Relaxed point defects in CuSi (Immm)

Each is one defect in a periodic cell, named by the atoms that it adds and removes. Nearby atoms may have rearranged, and its site needn't be the most stable one. Unless it was free, the lattice is the bulk crystal's, which may come from another functional.

Co in place of one Cu atom (CoCu29Si30), relaxed in r2SCAN:
60
Lattice="6.2795 5.4611 6.0421 -6.2795 5.4611 6.0421 -6.2795 -5.4611 6.0421" pbc="T T T"
Co 0 0 2.237
Cu -1.265 1.836 3.816
Cu 1.265 1.836 3.816
Cu -3.782 -1.825 3.874
Cu -3.782 1.825 3.874
Si 0 0 4.705
Si -5.029 0 4.849
Si -2.504 3.639 4.836
Si 2.504 3.639 4.836
Si -5.024 -3.653 4.863
Si -2.51 0 4.856
Si 0 3.633 4.85
Si -5.024 3.653 4.863
Si 0 0 7.155
Si -2.514 3.639 7.238
Si 0 3.641 7.244
Si 2.514 3.639 7.238
Si -7.518 -3.76 7.276
Si -5.041 -3.76 7.276
Si -7.534 0 7.252
Si -5.025 0 7.252
Si -2.524 0 7.251
Si -7.518 3.76 7.276
Si -5.041 3.76 7.276
Cu -6.28 -1.848 8.188
Cu -3.778 -1.841 8.227
Cu -6.28 1.848 8.188
Cu -3.778 1.841 8.227
Cu -1.253 1.807 8.222
Cu 1.253 1.807 8.222
Cu -1.244 5.461 8.238
Cu 1.244 5.461 8.238
Cu -3.712 5.461 8.304
Cu 3.712 5.461 8.304
Cu -10.044 0 9.878
Cu -7.53 0 9.898
Cu -5.029 0 9.898
Cu -2.515 0 9.878
Cu 0 0 9.875
Cu -7.545 3.625 9.859
Cu -5.014 3.625 9.859
Cu -2.498 3.636 9.916
Cu 0 3.628 9.893
Cu -2.498 7.287 9.916
Cu 0 7.294 9.893
Si -8.783 1.822 10.878
Si -6.28 1.829 10.892
Si -3.776 1.822 10.878
Si -1.255 1.808 10.905
Si -3.77 5.461 10.898
Si -1.25 5.461 10.892
Si -1.255 9.114 10.905
Si -8.793 1.822 13.28
Si -6.28 1.82 13.287
Si -3.766 1.822 13.28
Si -3.756 5.461 13.293
Cu -2.502 3.62 14.269
Cu -7.532 3.654 14.264
Cu -5.027 3.654 14.264
Cu -2.502 7.302 14.269

Co in place of one Si atom (CoCu30Si29, net moment 1.1 μB), relaxed in r2SCAN:
60
Lattice="6.2795 5.4611 6.0421 -6.2795 5.4611 6.0421 -6.2795 -5.4611 6.0421" pbc="T T T"
Cu 0 0 2.204
Cu -1.276 1.869 3.775
Cu 1.276 1.869 3.775
Cu -3.769 -1.799 3.869
Cu -3.769 1.799 3.869
Si -5.028 -3.634 4.838
Co 0 0 4.821
Si -5.028 3.634 4.838
Si -2.522 3.628 4.845
Si 2.522 3.628 4.845
Si -4.987 0 4.862
Si -2.344 0 4.878
Si 0 3.578 4.853
Si 0 0 7.086
Si -5.031 -3.649 7.233
Si -7.52 0 7.24
Si -5.039 0 7.24
Si -5.031 3.649 7.233
Si -2.537 0 7.252
Si -2.508 3.634 7.251
Si 0 3.622 7.262
Si 2.508 3.634 7.251
Cu -6.28 -1.817 8.224
Cu -3.775 -1.824 8.236
Cu -6.28 1.817 8.224
Cu -3.775 1.824 8.236
Cu -1.258 5.461 8.242
Cu 1.258 5.461 8.242
Cu -1.256 1.799 8.255
Cu 1.256 1.799 8.255
Cu -3.776 5.461 8.256
Cu 3.776 5.461 8.256
Cu -7.555 3.593 9.817
Cu -5.004 3.593 9.817
Cu -10.044 0 9.903
Cu -7.527 0 9.93
Cu -5.032 0 9.93
Cu -2.515 0 9.903
Cu 0 0 9.858
Cu -2.511 3.662 9.911
Cu 0 3.658 9.899
Cu -2.511 7.261 9.911
Cu 0 7.264 9.899
Si -8.801 1.833 10.887
Si -3.758 1.833 10.887
Si -1.252 1.827 10.88
Si -6.28 1.883 10.895
Si -3.936 5.461 10.92
Si -1.293 5.461 10.905
Si -1.252 9.095 10.88
Si -8.787 1.827 13.294
Si -6.28 1.839 13.304
Si -3.772 1.827 13.294
Si -1.249 1.812 13.275
Si -3.743 5.461 13.294
Si -1.249 9.11 13.275
Cu -2.505 3.637 14.278
Cu -7.535 3.662 14.297
Cu -5.024 3.662 14.297
Cu -2.505 7.285 14.278
